Relaxed structures from a DFT study of interstitial O in amorphous InGaZnO4

They can include metastable forms and reference structures, such as a clean host or a free molecule. Learned potentials proposed many of the starting structures, and made any amorphous part.

A periodic cell (24 Ga, 24 In, 97 O and 24 Zn atoms, charge -2), relaxed in HSE06:
169
Lattice="12.9591 0 0 0 12.9591 0 0 0 12.9591" pbc="T T T"
O 7.637 0.298 0.084
O 10.361 0.545 0.295
Zn 11.437 9.806 0.292
Zn 1.254 10.201 0.269
O 3.407 5.654 0.357
In 5.433 6.155 0.524
In 10.2 2.621 0.575
In 12.12 6.897 0.822
Zn 8.8 8.733 1.038
O 0.424 0.961 1.118
O 7.771 6.973 1.199
O 10.682 8.313 1.23
O 2.815 9.668 1.242
Zn 11.811 12.731 1.192
O 6.704 2.48 1.35
O 9.43 4.416 1.299
O 8.729 10.843 1.276
O 12.646 10.967 1.287
O 3.51 0.023 1.635
In 2.681 4.16 1.649
In 4.33 11.089 1.624
Ga 7.226 0.808 1.8
O 6.019 9.588 1.795
O 4.263 2.975 2.181
O 0.859 6.995 2.18
Zn 1.679 12.79 2.173
O 0.699 3.945 2.309
O 6.112 12.341 2.287
O 5.761 5.383 2.389
Ga 7.285 10.891 2.351
O 10.924 2.518 2.594
In 2.347 8.27 2.668
Ga 6.036 3.549 2.786
O 11.479 5.945 2.774
Ga 3.834 1.356 2.888
In 12.909 2.108 3.008
O 8.426 0.471 3.145
Ga 7.937 6.895 3.055
Ga 0.335 5.529 3.161
O 4.213 7.61 3.157
Ga 12.624 10.926 3.229
O 11.823 12.609 3.181
In 9.914 4.253 3.328
Zn 10.86 7.833 3.349
O 8.993 8.45 3.296
O 1.455 11.287 3.329
O 2.029 1.431 3.441
O 2.836 5.196 3.554
O 7.755 3.233 3.709
Ga 4.578 5.888 3.875
In 5.463 9.107 3.933
O 12.075 9.312 3.86
O 4.237 10.822 3.861
Zn 10.093 12.828 3.863
O 7.096 10.489 4.125
O 5.141 1.292 4.193
O 8.672 5.678 4.198
O 6.581 7.321 4.241
Zn 5.6 12.254 4.378
O 5.381 4.24 4.579
O 2.02 8.918 4.627
Zn 8.854 9.849 4.689
In 7.867 1.532 4.906
Ga 2.453 10.874 4.899
O 0.465 5.386 4.985
O 0.021 1.752 5.066
O 9.948 11.321 5.138
Zn 7.293 4.604 5.209
O 10.823 3.957 5.322
Ga 1.77 1.208 5.388
O 2.926 12.677 5.408
O 11.194 7.131 5.462
In 2.359 4.771 5.605
O 9.769 1.054 5.76
Ga 11.782 5.41 5.838
O 3.985 6.254 5.77
In 12.873 8.918 5.751
O 6.889 12.835 5.761
In 4.858 2.603 5.944
O 2.756 2.745 5.899
O 0.539 10.922 5.886
Zn 11.4 2.196 6.048
Ga 7.06 7.696 5.99
O 5.586 8.791 6.157
O 6.979 2.85 6.32
In 3.089 8.15 6.319
O 8.587 8.687 6.375
O 3.226 10.239 6.643
Ga 9.842 12.321 6.648
O 6.909 6.031 6.761
Ga 10.194 7.802 6.857
O 1.154 7.837 7.031
O 11.325 9.201 7.217
O 1.3 0.37 7.3
Ga 0.065 11.912 7.303
In 3.327 12.23 7.424
O 4.703 1.068 7.507
Ga 5.155 5.97 7.48
Ga 6.317 12.868 7.458
O 12.189 5.46 7.633
O 11.402 12.719 7.578
O 4.771 4.15 7.678
O 2.042 5.02 7.712
O 8.7 11.709 7.954
O 12.369 2.436 8.07
O 4.148 7.463 8.075
In 5.216 9.495 8.127
O 5.281 11.524 8.056
Zn 7.257 2.686 8.171
O 9.607 6.722 8.182
Zn 8.526 9.798 8.216
Zn 7.944 5.819 8.644
In 0.85 6.542 8.579
Zn 1.262 1.718 8.665
Ga 3.253 4.14 8.746
O 7.015 0.91 8.817
Ga 12.175 4.074 8.796
O 7.024 8.97 9.032
O 0.05 11.059 9.031
Zn 11.541 0.956 9.146
O 8.237 3.953 9.052
Zn 11.804 9.526 9.057
O 6.056 6.191 9.323
O 2.856 2.475 9.366
O 2.707 12.273 9.405
Zn 8.564 12.932 9.544
In 4.733 1.473 9.643
O 12.294 7.673 9.748
O 9.89 9.233 9.735
O 9.832 1.433 9.772
O 10.815 4.371 10.02
O 4.154 9.431 9.951
O 0.443 4.586 10.116
In 10.331 6.996 10.129
Ga 9.389 3.166 10.225
In 4.094 7.35 10.203
Ga 1.069 12.024 10.218
O 3.793 5.088 10.276
O 2.03 7.024 10.343
O 0.295 0.795 10.424
Zn 5.832 4.686 10.518
Zn 7.066 7.762 10.575
O 5.899 2.795 10.678
O 8.466 6.434 10.78
In 3.794 11.198 10.922
O 4.916 12.934 10.94
O 8.177 11.739 11.043
Ga 9.034 10.082 11.116
Zn 0.56 7.698 11.306
Ga 12.038 4.76 11.544
In 2.203 5.081 11.641
O 1.794 11.276 11.715
O 5.412 7.584 11.909
Zn 6.396 12.328 11.912
O 8.824 3.226 11.957
O 10.793 6.102 12.123
O 7.927 9.003 12.096
O 10.381 10.886 12.103
In 0.631 1.934 12.254
O 11.889 3.101 12.339
Zn 6.841 2.857 12.401
O 6.598 4.886 12.36
O 0.383 5.845 12.415
O 2.112 3.25 12.64
O 5.121 10.903 12.569
In 8.646 5.504 12.7
O 0.052 8.711 12.742
Zn 6.061 9.232 12.792
Ga 9.155 12.161 12.863

A periodic cell (24 Ga, 24 In, 96 O and 24 Zn atoms), relaxed in r2SCAN:
168
Lattice="12.9591 0 0 0 12.9591 0 0 0 12.9591" pbc="T T T"
O 7.608 0.431 0.158
Zn 1.234 10.206 0.233
O 10.347 0.542 0.319
O 3.369 5.681 0.265
Zn 11.402 9.816 0.299
In 5.393 6.201 0.447
In 10.204 2.605 0.568
In 12.129 6.914 0.807
Zn 8.784 8.669 1.02
O 0.437 0.916 1.08
O 7.729 6.937 1.179
O 2.822 9.655 1.153
Zn 11.808 12.702 1.157
O 9.526 4.437 1.289
O 10.668 8.326 1.267
O 8.737 10.873 1.294
O 12.643 10.954 1.297
In 2.553 4.217 1.535
O 6.794 2.615 1.583
In 4.342 11.044 1.597
O 3.506 12.928 1.586
O 6.028 9.561 1.777
Ga 7.191 0.856 1.905
O 4.074 2.897 1.99
O 0.897 7.003 2.143
Zn 1.661 12.684 2.082
O 0.632 3.944 2.331
O 5.598 5.428 2.33
Ga 7.287 10.852 2.361
O 6.162 12.346 2.37
O 10.939 2.465 2.603
Ga 5.65 3.601 2.635
In 2.309 8.37 2.657
Ga 3.746 1.306 2.834
O 11.545 5.991 2.815
In 12.926 2.032 3.002
Ga 7.891 6.733 3.026
O 8.493 0.815 3.225
Ga 0.435 5.565 3.187
O 4.162 7.661 3.192
Ga 12.622 10.931 3.243
O 11.857 12.641 3.177
In 10.235 4.341 3.261
Zn 10.875 7.855 3.349
O 1.479 11.213 3.298
O 1.985 1.317 3.439
O 8.974 8.249 3.375
O 2.819 5.155 3.523
O 4.222 10.777 3.835
O 8.427 5.187 3.91
Ga 4.53 5.948 3.861
In 5.501 9.075 3.93
O 12.041 9.33 3.878
Zn 10.149 12.926 3.878
O 5.116 1.317 4.094
O 7.155 10.398 4.121
O 6.567 7.177 4.259
Zn 5.404 12.272 4.393
O 5.436 4.123 4.453
O 1.988 8.9 4.653
Zn 8.912 9.783 4.667
Ga 2.451 10.849 4.91
O 0.497 5.466 5.014
In 7.898 1.323 5.108
O 0.019 1.744 5.086
O 9.895 11.357 5.087
O 10.869 3.976 5.309
Zn 7.184 4.672 5.275
Ga 1.754 1.147 5.399
O 2.997 12.65 5.392
O 11.155 7.125 5.468
In 2.355 4.726 5.598
O 4.027 6.173 5.746
O 9.828 1.022 5.848
In 12.882 8.904 5.757
O 6.737 12.723 5.768
In 4.838 2.519 5.903
O 2.752 2.697 5.871
Ga 11.811 5.435 5.864
O 0.561 10.93 5.855
Ga 7.064 7.693 5.995
Zn 11.442 2.225 6.104
O 5.574 8.759 6.129
O 7.053 2.861 6.165
In 3.093 8.094 6.299
O 8.582 8.691 6.38
O 3.267 10.21 6.66
Ga 9.89 12.236 6.684
O 6.938 6.004 6.757
Ga 10.196 7.825 6.885
O 1.158 7.824 7.046
O 11.316 9.247 7.207
O 1.311 0.351 7.268
Ga 0.093 11.868 7.315
In 3.341 12.216 7.44
O 4.736 1.043 7.493
Ga 5.19 5.927 7.516
Ga 6.344 12.774 7.53
O 4.845 4.068 7.632
O 11.411 12.621 7.647
O 2.075 5 7.693
O 12.184 5.443 7.652
O 8.62 11.721 7.94
O 12.338 2.408 8.05
Zn 7.205 2.722 8.096
O 4.153 7.414 8.053
In 5.162 9.473 8.104
O 9.614 6.724 8.194
Zn 8.489 9.796 8.23
O 5.27 11.508 8.203
Zn 1.253 1.699 8.646
In 0.846 6.511 8.585
Ga 3.29 4.1 8.7
Zn 7.973 5.819 8.693
O 7.05 0.953 8.771
Ga 12.135 4.044 8.803
O 8.215 3.93 9.021
O 6.991 8.925 8.995
O 0.13 10.997 9.019
Zn 11.816 9.527 9.061
Zn 11.535 0.921 9.167
O 2.847 2.457 9.341
O 6.07 6.129 9.306
O 2.726 12.327 9.418
Zn 8.553 12.951 9.569
In 4.725 1.47 9.652
O 12.297 7.687 9.747
O 9.877 9.272 9.719
O 9.835 1.417 9.8
O 4.096 9.411 9.934
O 10.78 4.368 10.028
O 0.422 4.575 10.097
Ga 9.357 3.149 10.221
O 3.822 5.06 10.223
In 10.335 7.016 10.15
In 4.088 7.33 10.192
Ga 1.087 12.012 10.215
O 2.021 6.996 10.34
O 0.277 0.776 10.373
Zn 5.85 4.637 10.525
Zn 7.078 7.77 10.552
O 5.907 2.754 10.747
O 8.446 6.42 10.762
In 3.825 11.197 10.91
O 4.923 12.953 10.973
Ga 9.056 10.12 11.127
O 8.163 11.791 11.105
Zn 0.576 7.718 11.302
In 2.174 5.059 11.543
Ga 12.018 4.754 11.552
O 1.813 11.305 11.729
O 5.447 7.617 11.853
O 8.799 3.224 11.968
Zn 6.386 12.409 11.98
O 10.775 6.114 12.132
O 7.969 9 12.1
O 10.391 10.93 12.114
In 0.616 1.897 12.209
O 11.875 3.08 12.316
O 6.579 4.847 12.388
O 0.373 5.832 12.41
Zn 6.862 2.831 12.467
O 2.074 3.248 12.581
O 5.173 10.915 12.564
In 8.642 5.479 12.688
O 0.017 8.723 12.726
Zn 6.105 9.251 12.758
Ga 9.119 12.195 12.879
